Relaxed surfaces of ZrSn3O8 (Cmmm)

Miller indices refer to the conventional cell with roughly a = 6.8 Å, b = 6.8 Å, c = 6.4 Å. A slab's termination, or an adsorbate's site, needn't be the most stable one. Unless it was free, the lattice is the bulk crystal's, which may come from another functional.

A (010) slab (32 O, 12 Sn and 4 Zr atoms), relaxed in r2SCAN:
48
Lattice="6.4351 0 0 0 6.7923 0 0 0 27.7852" pbc="T T F"
O 1.649 0 7.427
O 4.786 0 7.427
Zr 0 0 8.461
Sn 3.218 0 8.652
O 0 2.148 8.688
O 3.218 2.138 8.697
O 0 4.644 8.688
O 3.218 4.655 8.697
Sn 1.609 3.396 9
Sn 4.826 3.396 9
O 1.633 0 10.052
O 4.802 0 10.052
O 1.606 3.396 10.979
O 4.829 3.396 10.979
Sn 1.62 0 12.056
Sn 4.816 0 12.056
O 0 1.312 12.21
O 3.218 1.341 12.168
O 0 5.48 12.21
O 3.218 5.452 12.168
Sn 3.218 3.396 12.306
Zr 0 3.396 12.42
O 1.653 3.396 13.628
O 4.782 3.396 13.628
O 1.653 0 14.158
O 4.782 0 14.158
Zr 0 0 15.365
Sn 3.218 0 15.48
O 0 2.084 15.576
O 3.218 2.056 15.617
O 0 4.708 15.576
O 3.218 4.737 15.617
Sn 1.62 3.396 15.729
Sn 4.816 3.396 15.729
O 1.606 0 16.806
O 4.829 0 16.806
O 1.633 3.396 17.733
O 4.802 3.396 17.733
Sn 1.609 0 18.786
Sn 4.826 0 18.786
O 0 1.248 19.097
O 3.218 1.259 19.089
Sn 3.218 3.396 19.133
O 0 5.544 19.097
O 3.218 5.534 19.089
Zr 0 3.396 19.324
O 1.649 3.396 20.358
O 4.786 3.396 20.358

A (110) slab (24 O, 9 Sn and 3 Zr atoms), relaxed in r2SCAN with the first 16 atoms held:
36
Lattice="4.7912 0 0 0 6.4351 0 0 0 28.8517" pbc="T T F"
O 3.858 1.628 11.769
O 3.858 4.807 11.769
O 1.485 0 12.31
O 1.467 3.218 12.291
Sn 2.407 1.619 13.227
Sn 2.407 4.816 13.227
O 3.329 0 14.145
O 3.348 3.218 14.163
O 0.957 1.628 14.685
O 0.957 4.807 14.685
Zr 0.023 0 15.623
Sn 0.023 3.218 15.623
O 3.881 1.628 16.561
O 3.881 4.807 16.561
O 1.509 0 17.101
O 1.49 3.218 17.082
O 1.685 0 7.39
O 1.76 3.218 7.359
Sn 2.319 1.61 8.407
Sn 2.319 4.825 8.407
O 3.414 0 9.276
O 3.441 3.218 9.294
O 0.969 1.624 9.917
O 0.969 4.811 9.917
Zr 4.781 0 10.836
Sn 0.004 3.218 10.829
Sn 2.429 1.621 18.016
Sn 2.429 4.814 18.016
O 3.403 0 18.932
O 3.435 3.218 18.886
O 1.134 1.633 19.56
O 1.134 4.802 19.56
Sn 0.028 3.218 20.358
Zr 4.693 0 20.472
O 4.207 1.648 21.427
O 4.207 4.787 21.427

A (100) slab (24 O, 9 Sn and 3 Zr atoms), relaxed in r2SCAN:
36
Lattice="6.4351 0 0 0 6.7591 0 0 0 24.4461" pbc="T T F"
O 0 0 7.508
O 3.218 0 7.514
Sn 1.616 0 8.672
Sn 4.819 0 8.672
O 1.639 2.125 8.69
O 4.796 2.125 8.69
O 1.639 4.635 8.69
O 4.796 4.635 8.69
Zr 0 3.38 8.935
Sn 3.218 3.38 8.915
O 0 0 10.127
O 3.218 0 10.172
O 0 3.38 10.911
O 3.218 3.38 10.914
Zr 0 0 12.223
Sn 3.218 0 12.223
O 1.61 1.361 12.223
O 4.826 1.361 12.223
Sn 1.631 3.38 12.223
Sn 4.804 3.38 12.223
O 1.61 5.398 12.223
O 4.826 5.398 12.223
O 0 3.38 13.535
O 3.218 3.38 13.532
O 0 0 14.319
O 3.218 0 14.274
Zr 0 3.38 15.511
Sn 3.218 3.38 15.531
Sn 1.616 0 15.774
Sn 4.819 0 15.774
O 1.639 2.125 15.756
O 4.796 2.125 15.756
O 1.639 4.635 15.756
O 4.796 4.635 15.756
O 0 0 16.938
O 3.218 0 16.932
